Relaxed point defects in Y6Mg22Li (R3m)

Each is one defect in a periodic cell, named by the atoms that it adds and removes. Nearby atoms may have rearranged, and its site needn't be the most stable one. Unless it was free, the lattice is the bulk crystal's, which may come from another functional.

One interstitial H atom (HLi2Mg44Y12), relaxed in r2SCAN with the lattice free:
59
Lattice="-10.0608 0.0062 0.0042 5.025 8.7036 0 -20.122 11.6174 -16.382" pbc="T T T"
Mg -22.633 15.979 -16.375
Mg -17.62 15.977 -16.376
Mg -20.128 20.317 -16.375
Li -20.126 17.424 -15.284
Mg -26.783 13.586 -14.999
Mg -23.52 13.581 -15.003
Mg -25.156 16.404 -14.999
Y -22.063 10.497 -14.794
Y -18.173 10.494 -14.796
Y -20.121 13.862 -14.794
Mg -15.089 11.525 -13.271
Mg -17.685 16.015 -13.257
Mg -12.499 16.011 -13.271
Mg -20.131 17.427 -12.419
Mg -20.111 8.714 -12.279
Mg -22.631 13.068 -12.281
Mg -17.601 13.062 -12.279
Mg -15.086 14.514 -12.332
Mg -20.118 11.617 -12.228
Mg -22.746 10.09 -11.301
Mg -17.487 10.098 -11.304
Mg -20.11 14.656 -11.301
Y -15.076 12.249 -9.777
Y -13.12 15.638 -9.777
Y -11.967 6.911 -9.695
Mg -10.054 9.735 -9.565
Mg -11.672 12.543 -9.576
Mg -8.432 12.546 -9.565
Mg -15.059 8.696 -9.38
Mg -17.601 10.164 -8.189
Mg -12.573 10.183 -8.182
Mg -10.078 14.503 -8.182
H -11.73 6.774 -7.499
Li -10.051 11.607 -7.085
Mg -13.467 7.777 -6.808
Mg -6.675 7.766 -6.811
Mg -5.036 10.604 -6.811
Y -11.976 4.753 -6.636
Y -10.103 7.998 -6.636
Y -13.126 13.383 -6.588
Mg -15.07 5.729 -5.084
Mg -12.495 10.189 -5.084
Mg -7.64 10.215 -5.076
Mg -10.082 11.625 -4.219
Mg -10.055 2.907 -4.089
Mg -7.543 7.257 -4.089
Mg -2.528 7.264 -4.074
Mg -5.045 8.717 -4.145
Mg -10.062 5.811 -4.037
Mg -7.433 4.293 -3.105
Mg -2.64 4.287 -3.119
Mg -0.006 8.849 -3.119
Y -8.125 1.129 -1.572
Y -1.95 1.128 -1.574
Y -5.039 6.475 -1.572
Mg -0.006 3.933 -1.381
Mg -1.622 6.741 -1.378
Mg 1.617 6.745 -1.381
Mg -5.036 2.909 -1.197
